Relaxed structures from a DFT study of the reaction N-Hf(NEtMe)3* + NH3 + NH3 → N-Hf(NH2)(NEtMe)2* + HNEtMe + NH3 (co-reactant's ligand exchange; following N-H* + Hf(NEtMe)4 → N-Hf(NEtMe)3* + HNEtMe; the grafted Hf is bonded to one NH and one NH2 of the surface) on β-Si3N4(0001) with 6.0 NH2 and 6.0 NH per nm²

They can include metastable forms and reference structures, such as a clean host or a free molecule. Learned potentials proposed many of the starting structures, and made any amorphous part.

A slab (C9H74HfN74Si45), relaxed in r2SCAN+rVV10 with the first 60 atoms held:
203
Lattice="13.1581 0 0 -6.5791 11.3953 0 0 0 27.5" pbc="T T F"
H 10.907 0.976 6
H 6.859 1.361 6
H 1.971 1.461 6
H 4.328 4.775 6
H 0.28 5.159 6
H 8.55 5.26 6
H -2.251 8.573 6
H 6.859 8.958 6
H 1.971 9.058 6
H 4.546 1.866 6.36
H -0.657 2.727 6.36
H 9.269 3.005 6.359
H -2.033 5.664 6.36
H 5.922 6.525 6.36
H 2.689 6.803 6.359
H 4.546 9.463 6.36
H -0.657 10.323 6.36
H -3.89 10.602 6.359
N 8.772 0 7.197
Si 10.487 0.212 7.197
Si 7.731 1.379 7.197
Si 1.52 2.207 7.197
N -0.203 2.392 7.197
N 4.609 2.426 7.197
N 8.752 2.779 7.197
N 2.193 3.798 7.197
Si 3.908 4.011 7.197
Si 1.152 5.177 7.197
Si 8.099 6.006 7.197
N -1.97 6.225 7.197
N 6.376 6.191 7.197
N 2.173 6.577 7.197
N -4.386 7.597 7.197
Si -2.672 7.809 7.197
Si 7.731 8.975 7.197
Si 1.52 9.804 7.197
N -0.203 9.989 7.197
N 4.609 10.023 7.197
N -4.406 10.375 7.197
N 4.386 0 8.649
N 10.985 1.02 8.649
N 1.97 1.372 8.649
N 6.783 1.406 8.649
Si 5.059 1.591 8.649
Si -1.152 2.42 8.649
Si 9.251 3.586 8.649
N -2.193 3.799 8.649
N 4.406 4.818 8.649
N 0.203 5.205 8.649
N 8.549 5.171 8.649
Si -1.52 5.389 8.649
Si 5.427 6.218 8.649
Si 2.672 7.384 8.649
N 4.386 7.597 8.649
N -2.173 8.617 8.649
N 1.97 8.969 8.649
N 6.782 9.003 8.649
Si 5.059 9.188 8.649
Si -1.152 10.017 8.649
Si -3.908 11.183 8.649
Si 10.488 0.2 10.094
Si 7.736 1.387 10.098
Si 1.505 2.207 10.105
N -0.223 2.389 10.101
N 4.608 2.41 10.09
N 8.763 2.789 10.099
N 2.189 3.797 10.123
Si 3.909 3.997 10.1
Si 1.16 5.19 10.102
Si 8.086 6.01 10.1
N -1.962 6.213 10.095
N 6.361 6.186 10.095
N 2.18 6.593 10.098
N -4.384 7.598 10.124
Si -2.665 7.799 10.102
Si 7.743 8.988 10.099
Si 1.503 9.801 10.106
N -0.221 9.986 10.099
N 4.621 10.013 10.091
N -4.398 10.391 10.097
N 2.192 11.393 10.124
N 6.785 1.414 11.541
Si 9.253 3.611 11.549
Si 5.086 9.172 11.539
N 10.975 1.01 11.553
N 1.939 1.376 11.564
Si 5.066 1.585 11.551
Si -1.165 2.408 11.563
N 4.402 4.797 11.553
N 0.216 5.221 11.558
N 8.547 5.187 11.554
Si -1.501 5.391 11.555
Si 5.41 6.195 11.554
Si 2.666 7.406 11.562
N 4.389 7.592 11.646
N -2.171 8.597 11.559
N 1.955 8.978 11.56
N 6.802 9.007 11.551
Si -1.162 10.001 11.566
Si -3.918 11.201 11.563
N -2.187 3.804 11.652
N -2.196 11.391 11.655
N 4.555 2.454 12.928
N 8.735 2.741 12.923
N 6.419 6.197 12.934
N -2.01 6.255 12.941
N 4.583 10.048 12.912
N -4.42 10.329 12.946
Si 10.444 0.191 12.975
Si 7.695 1.387 13.011
Si 1.525 2.208 13.033
N -0.183 2.385 12.967
Si 3.886 4.025 13.024
Si 1.147 5.174 13.019
Si 8.111 6.014 13.013
N 2.174 6.541 12.952
Si -2.681 7.827 13.025
Si 7.718 8.961 13.024
Si 1.538 9.799 13.043
N -0.161 9.988 12.954
N 8.743 0.024 13.14
N 2.175 3.799 13.156
N -4.384 7.597 13.18
H 4.161 1.82 13.621
H 2.941 6.459 13.621
H 6.073 6.863 13.625
H 4.186 9.411 13.601
H -3.67 10.294 13.635
H -0.503 10.652 13.648
H -0.517 3.059 13.654
H -2.352 5.617 13.654
H 9.135 3.113 13.774
N 6.731 1.334 14.426
N 4.289 4.913 14.431
N -2.25 8.719 14.437
N 6.735 8.855 14.432
N 2.094 1.418 14.454
N 0.173 5.134 14.463
N 8.613 5.172 14.46
N 2.17 9.18 14.502
N 10.864 0.729 14.597
H 6.038 2.056 14.556
H 5.252 5.137 14.621
H -0.416 5.949 14.583
H 2.074 8.181 14.645
H -1.273 8.914 14.601
H 1.836 0.469 14.671
H 11.871 0.756 14.741
H 8.006 4.414 14.749
H 6.04 9.544 14.68
H 10.521 1.662 14.799
H 8.734 5.803 15.242
H 7.285 1.169 15.265
H 2.24 2 15.266
H 3.761 4.683 15.273
H 0.794 5.045 15.263
H -2.719 8.442 15.287
H 7.206 8.502 15.252
H 4.618 7.495 15.574
H -0.509 3.568 16.022
H 0.681 7.994 16.078
Hf 2.812 10.443 16.055
H 0.062 2.075 16.323
H 10.151 2.166 16.498
H 8.575 2.924 16.665
C 4.475 7.457 16.656
N -0.155 2.964 16.76
N 4.645 9.93 16.847
N 8.589 0.827 16.89
H 3.402 7.438 16.855
H 4.913 6.524 17.019
H 6.492 10.976 16.966
H 11.617 0.58 17.143
C 9.222 2.122 17.07
N 2.626 4.327 17.069
C 0.731 8.231 17.144
H -1.067 9.446 17.062
H 1.717 3.869 17.173
H 6.219 8.596 17.175
H 6.708 1.722 17.309
C 5.127 8.649 17.329
H 0.137 11.346 17.291
H -0.902 2.802 17.425
H 2.528 5.267 17.439
N 1.731 9.258 17.351
C 5.465 10.998 17.377
H -1.356 7.745 17.459
C 7.297 0.826 17.572
C -0.679 8.59 17.618
H 3.271 3.849 17.688
H 1.039 7.303 17.666
H 4.99 8.582 18.423
C 9.569 2.476 18.518
H 5.559 10.94 18.473
H 10.098 3.432 18.561
H 7.393 0.819 18.666
H -0.704 8.836 18.681
C 2.052 9.398 18.761
H 2.858 10.123 18.903
H 10.206 1.704 18.958
H 8.679 2.571 19.14
H 2.385 8.438 19.191
H 1.201 9.744 19.363

A slab (C9H74HfN74Si45), relaxed in r2SCAN+rVV10 with the first 60 atoms held:
203
Lattice="13.1581 0 0 -6.5791 11.3953 0 0 0 27.5" pbc="T T F"
H 10.907 0.976 6
H 6.859 1.361 6
H 1.971 1.461 6
H 4.328 4.775 6
H 0.28 5.159 6
H 8.55 5.26 6
H -2.251 8.573 6
H 6.859 8.958 6
H 1.971 9.058 6
H 4.546 1.866 6.36
H -0.657 2.727 6.36
H 9.269 3.005 6.359
H -2.033 5.664 6.36
H 5.922 6.525 6.36
H 2.689 6.803 6.359
H 4.546 9.463 6.36
H -0.657 10.323 6.36
H -3.89 10.602 6.359
N 8.772 0 7.197
Si 10.487 0.212 7.197
Si 7.731 1.379 7.197
Si 1.52 2.207 7.197
N -0.203 2.392 7.197
N 4.609 2.426 7.197
N 8.752 2.779 7.197
N 2.193 3.798 7.197
Si 3.908 4.011 7.197
Si 1.152 5.177 7.197
Si 8.099 6.006 7.197
N -1.97 6.225 7.197
N 6.376 6.191 7.197
N 2.173 6.577 7.197
N -4.386 7.597 7.197
Si -2.672 7.809 7.197
Si 7.731 8.975 7.197
Si 1.52 9.804 7.197
N -0.203 9.989 7.197
N 4.609 10.023 7.197
N -4.406 10.375 7.197
N 4.386 0 8.649
N 10.985 1.02 8.649
N 1.97 1.372 8.649
N 6.783 1.406 8.649
Si 5.059 1.591 8.649
Si -1.152 2.42 8.649
Si 9.251 3.586 8.649
N -2.193 3.799 8.649
N 4.406 4.818 8.649
N 0.203 5.205 8.649
N 8.549 5.171 8.649
Si -1.52 5.389 8.649
Si 5.427 6.218 8.649
Si 2.672 7.384 8.649
N 4.386 7.597 8.649
N -2.173 8.617 8.649
N 1.97 8.969 8.649
N 6.782 9.003 8.649
Si 5.059 9.188 8.649
Si -1.152 10.017 8.649
Si -3.908 11.183 8.649
Si 10.488 0.2 10.095
Si 7.736 1.386 10.098
Si 1.505 2.207 10.105
N -0.222 2.389 10.1
N 4.608 2.41 10.091
N 8.763 2.789 10.098
N 2.189 3.798 10.123
Si 3.909 3.997 10.1
Si 1.16 5.19 10.102
Si 8.086 6.011 10.099
N -1.962 6.213 10.094
N 6.361 6.187 10.095
N 2.18 6.593 10.098
N -4.384 7.599 10.124
Si -2.664 7.799 10.102
Si 7.743 8.988 10.099
Si 1.504 9.801 10.106
N -0.221 9.986 10.099
N 4.621 10.013 10.091
N -4.398 10.391 10.096
N 2.192 11.393 10.123
N 6.785 1.414 11.539
Si 9.253 3.611 11.548
Si 5.086 9.174 11.54
N 10.975 1.011 11.554
N 1.941 1.375 11.562
Si 5.066 1.585 11.552
Si -1.165 2.408 11.563
N 4.403 4.797 11.552
N 0.216 5.221 11.557
N 8.547 5.188 11.554
Si -1.5 5.391 11.554
Si 5.411 6.196 11.555
Si 2.665 7.405 11.563
N 4.388 7.593 11.65
N -2.17 8.597 11.559
N 1.955 8.978 11.56
N 6.802 9.006 11.551
Si -1.161 10.001 11.566
Si -3.917 11.2 11.562
N -2.187 3.804 11.651
N -2.196 11.39 11.655
N 4.556 2.453 12.93
N 8.734 2.742 12.922
N 6.419 6.196 12.936
N -2.01 6.254 12.941
N 4.586 10.052 12.914
N -4.421 10.33 12.945
Si 10.444 0.194 12.978
Si 7.695 1.387 13.008
Si 1.525 2.207 13.031
N -0.184 2.386 12.967
Si 3.886 4.023 13.022
Si 1.146 5.17 13.018
Si 8.112 6.014 13.012
N 2.171 6.54 12.954
Si -2.679 7.827 13.026
Si 7.719 8.961 13.023
Si 1.54 9.801 13.041
N -0.16 9.987 12.955
N 8.743 0.024 13.135
N 2.177 3.797 13.151
N -4.383 7.596 13.18
H 4.158 1.822 13.624
H -0.508 3.079 13.641
H 2.941 6.453 13.621
H 6.074 6.863 13.625
H 4.19 9.414 13.603
H -3.679 10.309 13.643
H -0.502 10.652 13.648
H -2.357 5.614 13.651
H 9.13 3.118 13.773
N 6.733 1.334 14.424
N 4.285 4.917 14.429
N -2.247 8.716 14.44
N 6.737 8.854 14.432
N 2.097 1.415 14.452
N 0.168 5.104 14.455
N 8.617 5.173 14.459
N 2.174 9.173 14.497
N 10.852 0.736 14.604
H 6.038 2.052 14.559
H 5.249 5.135 14.621
H -0.434 5.907 14.59
H 2.085 8.171 14.622
H -1.269 8.908 14.604
H 1.78 0.482 14.667
H 6.046 9.547 14.682
H 11.857 0.789 14.753
H 10.479 1.657 14.808
H 8.007 4.42 14.756
H 8.744 5.809 15.237
H 7.285 1.155 15.262
H 2.148 2.007 15.271
H 3.758 4.674 15.268
H 0.773 4.99 15.264
H -2.718 8.439 15.289
H 7.209 8.501 15.251
H 4.664 7.488 15.602
H -0.502 3.424 16.091
H 0.747 7.917 16.065
Hf 2.818 10.41 16.065
H 10.116 2.125 16.574
H 8.533 2.872 16.734
C 4.53 7.456 16.685
N 8.551 0.77 16.893
H 3.459 7.421 16.892
N 4.665 9.934 16.853
H 6.506 10.992 16.956
H 11.625 0.59 17.106
C 9.176 2.059 17.127
N -0.359 3.394 17.097
N 2.656 4.281 17.086
H 4.987 6.533 17.052
C 0.804 8.128 17.135
H -1.035 9.283 17.127
H 6.26 8.625 17.183
H 0.089 11.272 17.2
H 6.663 1.643 17.317
H 1.698 3.965 17.259
C 5.169 8.663 17.344
H -0.622 2.472 17.425
H -1.26 7.556 17.442
N 1.765 9.191 17.354
C 5.48 11.016 17.364
C 7.245 0.733 17.545
H -1.025 4.045 17.498
H 2.745 5.199 17.507
H 3.271 3.669 17.61
H 1.158 7.2 17.627
C -0.612 8.416 17.638
H 5.039 8.604 18.439
H 5.569 10.981 18.462
H 7.314 0.662 18.638
C 9.49 2.363 18.593
H 10.002 3.324 18.684
H -0.637 8.608 18.712
C 2.084 9.326 18.764
H 2.864 10.077 18.913
H 10.133 1.586 19.014
H 8.586 2.417 19.2
H 2.452 8.374 19.183
H 1.222 9.634 19.372

A slab (C9H74HfN74Si45), relaxed in r2SCAN+rVV10 with the first 60 atoms held:
203
Lattice="13.1581 0 0 -6.5791 11.3953 0 0 0 27.5" pbc="T T F"
H 10.907 0.976 6
H 6.859 1.361 6
H 1.971 1.461 6
H 4.328 4.775 6
H 0.28 5.159 6
H 8.55 5.26 6
H -2.251 8.573 6
H 6.859 8.958 6
H 1.971 9.058 6
H 4.546 1.866 6.36
H -0.657 2.727 6.36
H 9.269 3.005 6.359
H -2.033 5.664 6.36
H 5.922 6.525 6.36
H 2.689 6.803 6.359
H 4.546 9.463 6.36
H -0.657 10.323 6.36
H -3.89 10.602 6.359
N 8.772 0 7.197
Si 10.487 0.212 7.197
Si 7.731 1.379 7.197
Si 1.52 2.207 7.197
N -0.203 2.392 7.197
N 4.609 2.426 7.197
N 8.752 2.779 7.197
N 2.193 3.798 7.197
Si 3.908 4.011 7.197
Si 1.152 5.177 7.197
Si 8.099 6.006 7.197
N -1.97 6.225 7.197
N 6.376 6.191 7.197
N 2.173 6.577 7.197
N -4.386 7.597 7.197
Si -2.672 7.809 7.197
Si 7.731 8.975 7.197
Si 1.52 9.804 7.197
N -0.203 9.989 7.197
N 4.609 10.023 7.197
N -4.406 10.375 7.197
N 4.386 0 8.649
N 10.985 1.02 8.649
N 1.97 1.372 8.649
N 6.783 1.406 8.649
Si 5.059 1.591 8.649
Si -1.152 2.42 8.649
Si 9.251 3.586 8.649
N -2.193 3.799 8.649
N 4.406 4.818 8.649
N 0.203 5.205 8.649
N 8.549 5.171 8.649
Si -1.52 5.389 8.649
Si 5.427 6.218 8.649
Si 2.672 7.384 8.649
N 4.386 7.597 8.649
N -2.173 8.617 8.649
N 1.97 8.969 8.649
N 6.782 9.003 8.649
Si 5.059 9.188 8.649
Si -1.152 10.017 8.649
Si -3.908 11.183 8.649
Si 10.49 0.198 10.099
Si 7.738 1.384 10.103
Si 1.505 2.21 10.099
N -0.22 2.39 10.094
N 4.62 2.415 10.093
N 8.763 2.788 10.094
N 2.193 3.801 10.128
Si 3.915 3.998 10.101
Si 1.163 5.193 10.098
Si 8.086 6.01 10.1
N -1.962 6.211 10.094
N 6.36 6.191 10.095
N 2.18 6.598 10.102
N -4.387 7.599 10.127
Si -2.666 7.797 10.098
Si 7.737 8.988 10.1
Si 1.505 9.798 10.12
N -0.219 9.986 10.093
N 4.615 10.006 10.097
N -4.402 10.389 10.091
N 2.193 11.389 10.131
Si 9.252 3.606 11.545
N -2.17 8.6 11.548
Si -1.172 10.013 11.546
Si -3.913 11.202 11.548
N 4.379 0.007 11.632
N 10.984 0.997 11.554
N 1.952 1.377 11.551
N 6.8 1.414 11.555
Si 5.083 1.587 11.553
Si -1.164 2.4 11.555
N -2.187 3.799 11.649
N 4.412 4.8 11.555
N 0.222 5.223 11.551
N 8.543 5.184 11.553
Si -1.498 5.386 11.553
Si 5.412 6.206 11.554
Si 2.657 7.408 11.572
N 1.932 8.976 11.598
N 6.794 9.015 11.556
Si 5.073 9.18 11.558
N 4.381 7.595 11.656
N -0.148 2.424 12.93
N 4.572 2.451 12.936
N 8.734 2.735 12.914
N 6.421 6.214 12.936
N -2.009 6.255 12.936
N 4.553 10.043 12.941
N -0.187 10.054 12.927
N -4.399 10.323 12.929
Si 10.455 0.215 13.016
Si 7.714 1.369 13.036
Si 1.547 2.206 13.014
Si 3.907 4.019 13.018
Si 1.151 5.15 13.01
Si 8.114 6.01 13.013
N 2.181 6.519 12.961
Si -2.679 7.827 13.01
Si 7.732 8.961 13.013
Si 1.494 9.807 13.088
N 8.759 0.005 13.191
N 2.203 3.794 13.176
N -4.381 7.594 13.179
H 4.169 1.818 13.626
H -0.47 3.123 13.6
H -2.385 5.619 13.635
H 2.962 6.424 13.613
H 6.082 6.889 13.621
H 4.186 9.411 13.649
H -3.642 10.287 13.61
H -0.572 10.68 13.629
H 9.216 3.043 13.747
H 12.049 1.164 14.377
N 2.104 1.376 14.424
N 4.338 4.929 14.423
N 0.127 5.029 14.395
H 1.817 7.988 14.404
N -2.235 8.733 14.408
N 6.74 8.902 14.421
N 11.064 0.931 14.477
N 6.78 1.372 14.458
N 8.629 5.169 14.45
H 1.797 0.425 14.568
H 6.055 2.051 14.62
H 5.314 5.139 14.571
H -0.509 5.792 14.572
H -1.246 8.85 14.581
N 1.834 8.999 14.571
H 6.099 9.667 14.57
H 8.073 4.367 14.719
H 10.6 1.783 14.771
H 0.616 4.766 15.24
H 8.728 5.787 15.246
H 7.087 0.878 15.291
H 2.06 1.914 15.278
H 3.885 4.645 15.28
H -2.721 8.483 15.257
H 7.217 8.652 15.276
H 4.556 9.186 16.034
H 3.83 11.331 15.997
H 4.742 7.45 16.09
H -1.148 10.319 16.052
H -1.727 6.841 16.191
H 0.753 6.612 16.35
H 5.198 0.587 16.536
Hf 1.681 9.426 16.596
C 4.525 8.331 16.71
H -1.285 5.254 16.835
N 3.228 11.162 16.82
H 9.276 0.626 16.91
C -0.957 11.022 16.863
C -1.267 6.327 17.038
H 7.954 2.384 17.112
H 2.752 5.567 17.093
N 0.464 11.105 17.159
C 0.167 6.815 17.254
H 6.222 2.375 17.419
N 3.243 8.256 17.384
H 5.368 8.446 17.42
H 4.476 5.68 17.476
N 0.294 8.224 17.567
H -1.545 10.689 17.734
H 3.822 11.09 17.653
C 7.192 2.129 17.855
C 3.47 5.802 17.882
H -1.882 6.504 17.922
H 0.612 6.199 18.057
C 7.268 0.649 18.247
C 3.239 7.223 18.402
H 8.245 0.46 18.709
H 7.339 2.769 18.728
H 3.349 5.076 18.69
C -0.302 8.535 18.85
H 2.285 7.264 18.93
H -1.397 8.439 18.857
H 6.529 0.475 19.049
H -0.064 9.558 19.144
H 3.991 9.555 19.056
H 4.024 7.422 19.158
N 4.429 10.376 19.475
H 0.077 7.862 19.639
H 5.386 10.129 19.691
H 3.964 10.546 20.358

A slab (C9H74HfN74Si45), relaxed in r2SCAN+rVV10 with the first 60 atoms held:
203
Lattice="13.1581 0 0 -6.5791 11.3953 0 0 0 27.5" pbc="T T F"
H 10.907 0.976 6
H 6.859 1.361 6
H 1.971 1.461 6
H 4.328 4.775 6
H 0.28 5.159 6
H 8.55 5.26 6
H -2.251 8.573 6
H 6.859 8.958 6
H 1.971 9.058 6
H 4.546 1.866 6.36
H -0.657 2.727 6.36
H 9.268 3.005 6.359
H -2.033 5.664 6.36
H 5.922 6.525 6.36
H 2.69 6.803 6.359
H 4.546 9.463 6.36
H -0.657 10.323 6.36
H -3.89 10.602 6.359
N 8.772 0 7.197
Si 10.487 0.212 7.197
Si 7.731 1.378 7.197
Si 1.52 2.207 7.197
N -0.203 2.392 7.197
N 4.609 2.426 7.197
N 8.752 2.779 7.197
N 2.193 3.798 7.197
Si 3.908 4.011 7.197
Si 1.152 5.177 7.197
Si 8.099 6.006 7.197
N -1.97 6.225 7.197
N 6.376 6.19 7.197
N 2.173 6.577 7.197
N -4.386 7.597 7.197
Si -2.672 7.809 7.197
Si 7.731 8.975 7.197
Si 1.52 9.804 7.197
N -0.203 9.989 7.197
N 4.609 10.023 7.197
N -4.406 10.375 7.197
N 4.386 0 8.649
N 10.985 1.02 8.649
N 1.97 1.372 8.649
N 6.782 1.406 8.649
Si 5.059 1.591 8.649
Si -1.152 2.42 8.649
Si 9.251 3.586 8.649
N -2.193 3.798 8.649
N 4.406 4.818 8.649
N 0.203 5.205 8.649
N 8.549 5.171 8.649
Si -1.52 5.39 8.649
Si 5.427 6.218 8.649
Si 2.672 7.384 8.649
N 4.386 7.597 8.649
N -2.173 8.617 8.649
N 1.97 8.969 8.649
N 6.782 9.003 8.649
Si 5.059 9.188 8.649
Si -1.152 10.017 8.649
Si -3.908 11.183 8.649
Si 10.487 0.2 10.093
Si 7.735 1.387 10.098
Si 1.504 2.207 10.104
N -0.222 2.389 10.1
N 4.609 2.411 10.092
N 8.763 2.787 10.098
N 2.189 3.798 10.129
Si 3.909 3.998 10.1
Si 1.159 5.191 10.105
Si 8.086 6.009 10.102
N -1.96 6.213 10.095
N 6.359 6.186 10.096
N 2.18 6.594 10.1
N -4.384 7.598 10.118
Si -2.665 7.798 10.101
Si 7.742 8.986 10.099
Si 1.504 9.801 10.108
N -0.22 9.987 10.099
N 4.618 10.013 10.091
N -4.399 10.391 10.095
N 2.191 11.393 10.125
N 10.974 1.013 11.548
N 6.785 1.413 11.542
Si 9.251 3.611 11.55
N 6.798 9.009 11.549
Si 5.084 9.177 11.542
N 1.943 1.376 11.561
Si 5.067 1.583 11.552
Si -1.167 2.41 11.561
N -2.188 3.804 11.645
N 4.399 4.799 11.556
N 0.217 5.219 11.561
N 8.541 5.183 11.554
Si -1.501 5.389 11.556
Si 5.41 6.2 11.556
Si 2.662 7.407 11.566
N -2.169 8.598 11.555
N 1.953 8.98 11.565
Si -1.159 9.999 11.567
Si -3.915 11.198 11.559
N 4.385 7.596 11.653
N -2.194 11.39 11.656
N 4.547 2.45 12.929
N 8.738 2.741 12.926
N 6.415 6.199 12.938
N -2.014 6.25 12.94
N 4.591 10.059 12.916
N -4.416 10.324 12.94
Si 10.445 0.2 12.973
Si 7.697 1.39 13.012
Si 1.52 2.204 13.027
N -0.184 2.389 12.963
Si 3.882 4.02 13.017
Si 1.137 5.171 13.03
Si 8.111 6.01 13.02
N 2.165 6.538 12.956
Si -2.687 7.822 13.015
Si 7.72 8.955 13.018
N -0.162 9.983 12.96
N 8.743 0.025 13.142
N 8.772 7.594 13.144
Si 1.539 9.8 13.051
N 2.175 3.796 13.183
H 4.149 1.815 13.62
H -0.514 3.068 13.649
H -2.383 5.613 13.643
H 2.923 6.481 13.636
H 6.085 6.883 13.62
H 4.206 9.423 13.613
H -3.66 10.276 13.622
H -0.508 10.641 13.658
H 9.081 3.164 13.779
N 6.728 1.339 14.425
N 2.087 1.371 14.435
N 4.317 4.92 14.423
N 0.135 5.093 14.442
N -2.265 8.697 14.449
N 6.762 8.841 14.44
H 6.037 2.066 14.545
N 8.62 5.199 14.468
N 2.175 9.193 14.515
H 1.753 0.427 14.57
N 10.854 0.768 14.585
H 5.288 5.153 14.567
H -0.493 5.871 14.589
H -1.276 8.845 14.602
H 11.859 0.82 14.736
H 2.07 8.199 14.675
H 6.081 9.531 14.725
H 10.486 1.697 14.762
H 8.01 4.455 14.786
H 8.756 5.858 15.238
H 7.261 8.458 15.231
H 7.291 1.198 15.263
H 2.035 1.911 15.287
H 3.864 4.643 15.282
H 0.659 4.898 15.286
H -2.699 8.282 15.268
H 4.68 7.564 15.599
Hf 2.844 10.491 16.037
H -3.263 10.294 16.056
H 0.864 7.889 16.184
H 10.184 2.196 16.523
H 8.612 2.968 16.674
C 4.567 7.541 16.685
N 4.699 10.028 16.815
H 6.537 11.091 16.811
N 8.602 0.865 16.867
H 3.503 7.487 16.92
H -0.923 9.428 16.871
N 8.833 7.141 17.012
N -3.671 10.213 16.985
H -4.434 10.879 17.034
H 11.678 0.692 17.082
C 9.244 2.153 17.079
H 5.047 6.63 17.053
H -4.159 8.145 17.14
H 6.296 8.729 17.148
C 0.849 8.241 17.218
H 0.141 11.389 17.232
H 6.731 1.762 17.322
C 5.206 8.763 17.319
C 5.54 11.109 17.288
H 7.917 6.948 17.403
H -1.265 7.792 17.444
N 1.824 9.3 17.381
C 7.311 0.851 17.549
H -3.662 6.659 17.609
C -0.587 8.645 17.553
H -2.963 10.53 17.637
H 1.129 7.38 17.851
H 5.086 8.719 18.416
H 5.702 11.052 18.376
C 9.567 2.478 18.538
H 7.406 0.798 18.642
H 10.127 3.414 18.602
H -0.68 9.018 18.575
C 2.148 9.492 18.784
H 2.886 10.289 18.905
H 10.173 1.683 18.979
H 8.666 2.589 19.142
H 2.569 8.575 19.227
H 1.274 9.771 19.39
